Relaxed structures: P63/mmc BaNiO3(10-10) on I4/mmm KAgO(101)

2 cells of BaNiO3(10-10) on 1 of KAgO(101), with [1-21-3] along [1-1-1]; the film is strained by +2.6% and −0.6% in the plane and −0.1% along its normal. The learned potential PET-MAD placed the film on the substrate, for up to three pairs of terminations. DFT then relaxed up to 6 Å on each side of the interface, with the rest of the substrate held and the rest of the film rigid, and the same atoms of each slab alone.

The interface (16 Ag, 20 Ba, 16 K, 20 Ni and 76 O atoms), relaxed in r2SCAN+rVV10:
148
Lattice="7.4203 0 0 0.9846 7.3546 0 0 0 56" pbc="T T F"
K 4.741 2.208 6.583
O 5.081 4.41 7.548
Ag 5.001 6.348 8.119
K 1.494 1.378 8.182
Ag 6.958 4.114 8.249
O 4.003 0.964 8.751
O 1.416 3.82 8.982
Ag 5.897 0.684 9.535
Ag 1.417 5.769 9.612
K 3.861 3.48 9.737
O 0.369 0.362 10.277
K 2.867 0.197 11.232
K 0.546 2.823 11.293
O 3.017 2.64 12.216
K 7.969 6.973 12.768
Ag 4.923 2.365 12.91
Ag 2.998 4.565 12.91
O 6.829 2.129 13.617
O 3.017 6.486 13.617
Ag 6.848 4.05 14.325
Ag 4.923 6.25 14.325
K 1.877 1.642 14.467
O 6.829 5.976 15.019
K 6 1.09 15.983
K 1.877 5.802 15.983
O 1.048 0.917 16.947
K 6 5.25 17.498
Ag 2.954 0.642 17.64
Ag 1.029 2.842 17.64
O 4.86 0.406 18.348
O 1.048 4.763 18.348
Ag 4.879 2.327 19.055
Ag 2.954 4.527 19.055
K 8.312 7.274 19.198
O 4.853 4.244 19.764
K 7.325 4.082 20.687
K 5.01 6.702 20.676
O 7.49 6.603 21.655
K 3.997 3.391 22.289
Ag 1.969 6.218 22.327
Ag 6.487 1.19 22.357
O 6.489 3.14 23.035
O 3.887 5.921 23.026
Ag 2.817 0.488 23.71
K 6.384 5.651 23.749
Ag 0.886 2.764 23.86
O 2.731 2.322 24.588
K 3.443 4.64 25.435
Ba 2.981 1.088 26.951
O 5.102 2.86 27.095
Ba 7.366 4.413 27.112
O 1.899 6.457 27.057
O 5.775 0.169 27.773
O 7.657 1.808 27.789
O 2.552 3.826 27.817
O 4.438 5.473 27.795
Ni 0.091 0.057 28.45
Ni 5.912 1.89 28.475
Ni 4.306 3.747 28.51
Ni 2.699 5.578 28.491
O 4.181 2.006 29.214
O 6.037 3.637 29.224
O 0.951 5.686 29.192
O 2.812 7.309 29.189
O 6.717 0.97 29.896
O 3.49 4.671 29.942
Ba 5.67 6.424 30.108
Ba 1.543 2.637 30.177
Ba 5.248 2.678 31.734
Ba 2.013 6.326 31.725
O 3.192 0.762 31.929
O 7.394 4.439 31.929
O 0.656 1.78 32.643
O 2.512 3.419 32.644
O 4.858 5.458 32.643
O 6.715 7.097 32.644
Ni 2.388 1.683 33.362
Ni 0.779 3.521 33.362
Ni 6.591 5.36 33.362
Ni 4.982 7.198 33.362
O 4.121 1.583 34.079
O 6.467 3.62 34.08
O 0.903 5.261 34.079
O 3.249 7.298 34.08
O 1.585 2.603 34.794
O 5.787 6.28 34.794
Ba 6.902 0.763 34.981
Ba 3.684 4.44 34.981
Ba 3.191 0.762 36.602
Ba 7.394 4.44 36.602
O 5.293 2.6 36.788
O 2.075 6.278 36.788
O 0.411 1.581 37.502
O 2.757 3.619 37.501
O 4.614 5.258 37.502
O 6.959 7.296 37.501
Ni 6.098 1.682 38.22
Ni 4.49 3.521 38.221
Ni 2.88 5.36 38.22
Ni 1.272 7.199 38.221
O 4.366 1.782 38.938
O 6.222 3.422 38.937
O 1.148 5.459 38.938
O 3.004 7.099 38.937
O 6.904 0.764 39.653
O 3.686 4.441 39.653
Ba 1.583 2.601 39.84
Ba 5.786 6.279 39.84
Ba 5.293 2.601 41.46
Ba 2.075 6.278 41.46
O 3.192 0.762 41.646
O 7.394 4.439 41.646
O 0.656 1.78 42.36
O 2.512 3.419 42.361
O 4.858 5.458 42.36
O 6.715 7.097 42.361
Ni 2.388 1.683 43.079
Ni 0.779 3.521 43.078
Ni 6.591 5.36 43.079
Ni 4.982 7.198 43.078
O 4.121 1.583 43.795
O 6.467 3.62 43.797
O 0.903 5.261 43.795
O 3.249 7.298 43.797
O 1.585 2.603 44.511
O 5.787 6.28 44.511
Ba 6.902 0.763 44.698
Ba 3.684 4.44 44.698
Ba 3.19 0.763 46.297
Ba 7.393 4.44 46.297
O 5.3 2.601 46.543
O 2.082 6.279 46.543
O 0.426 1.581 47.269
O 2.751 3.615 47.267
O 4.628 5.259 47.269
O 6.954 7.293 47.267
Ni 6.097 1.687 47.996
Ni 4.498 3.514 47.997
Ni 2.879 5.365 47.996
Ni 1.28 7.192 47.997
O 4.347 1.768 48.67
O 6.247 3.432 48.671
O 1.129 5.446 48.67
O 3.03 7.109 48.671
O 6.906 0.763 49.397
Ba 1.586 2.605 49.395
O 3.688 4.441 49.397
Ba 5.788 6.282 49.395

The strained slab of P63/mmc BaNiO3(10-10) alone (20 Ba, 20 Ni and 60 O atoms), relaxed in r2SCAN+rVV10:
100
Lattice="7.4203 0 0 0.9846 7.3546 0 0 0 35.84" pbc="T T F"
Ba 3.059 0.893 6.776
O 5.024 2.888 6.77
Ba 7.261 4.572 6.775
O 1.806 6.565 6.771
O 5.684 0.23 7.484
O 7.57 1.881 7.484
O 2.466 3.908 7.484
O 4.352 5.559 7.484
Ni 7.431 0.138 8.162
Ni 5.831 1.965 8.17
Ni 4.213 3.815 8.162
Ni 2.613 5.643 8.17
O 1.749 0.033 8.891
O 4.086 2.078 8.89
O 5.952 3.71 8.89
O 0.868 5.755 8.891
O 6.628 1.054 9.611
O 3.411 4.731 9.611
Ba 1.464 2.716 9.854
Ba 5.668 6.391 9.854
Ba 5.197 2.689 11.428
Ba 1.98 6.367 11.428
O 3.159 0.778 11.637
O 7.361 4.455 11.637
O 0.623 1.797 12.351
O 2.479 3.436 12.352
O 4.825 5.474 12.351
O 6.682 7.113 12.352
Ni 2.355 1.699 13.07
Ni 0.746 3.537 13.069
Ni 6.558 5.376 13.07
Ni 4.948 7.215 13.069
O 4.088 1.6 13.787
O 6.434 3.637 13.788
O 0.87 5.277 13.787
O 3.216 7.314 13.788
O 1.552 2.619 14.502
O 5.754 6.296 14.502
Ba 6.869 0.779 14.689
Ba 3.651 4.456 14.689
Ba 3.158 0.779 16.309
Ba 7.361 4.456 16.309
O 5.26 2.617 16.496
O 2.042 6.294 16.496
O 0.378 1.597 17.21
O 2.724 3.635 17.209
O 4.58 5.274 17.21
O 6.926 7.313 17.209
Ni 6.065 1.699 17.928
Ni 4.456 3.538 17.928
Ni 2.847 5.376 17.928
Ni 1.238 7.215 17.928
O 4.333 1.798 18.646
O 6.189 3.438 18.645
O 1.115 5.475 18.646
O 2.971 7.116 18.645
O 6.871 0.78 19.361
O 3.653 4.458 19.361
Ba 1.55 2.618 19.547
Ba 5.752 6.295 19.547
Ba 5.259 2.617 21.168
Ba 2.042 6.295 21.168
O 3.159 0.778 21.354
O 7.361 4.455 21.354
O 0.623 1.797 22.068
O 2.479 3.436 22.068
O 4.825 5.474 22.068
O 6.682 7.113 22.068
Ni 2.355 1.699 22.787
Ni 0.746 3.537 22.786
Ni 6.558 5.376 22.787
Ni 4.948 7.215 22.786
O 4.088 1.6 23.503
O 6.434 3.637 23.504
O 0.87 5.277 23.503
O 3.216 7.314 23.504
O 1.552 2.619 24.219
O 5.754 6.296 24.219
Ba 6.869 0.779 24.406
Ba 3.651 4.456 24.406
Ba 3.157 0.779 26.005
Ba 7.36 4.457 26.005
O 5.267 2.618 26.25
O 2.049 6.295 26.25
O 0.393 1.598 26.977
O 2.718 3.632 26.975
O 4.595 5.275 26.977
O 6.921 7.309 26.975
Ni 6.064 1.704 27.704
Ni 4.465 3.531 27.705
Ni 2.846 5.381 27.704
Ni 1.247 7.208 27.705
O 4.314 1.785 28.377
O 6.214 3.448 28.379
O 1.096 5.462 28.377
O 2.996 7.125 28.379
O 6.873 0.78 29.105
Ba 1.553 2.621 29.103
O 3.655 4.457 29.105
Ba 5.755 6.298 29.103
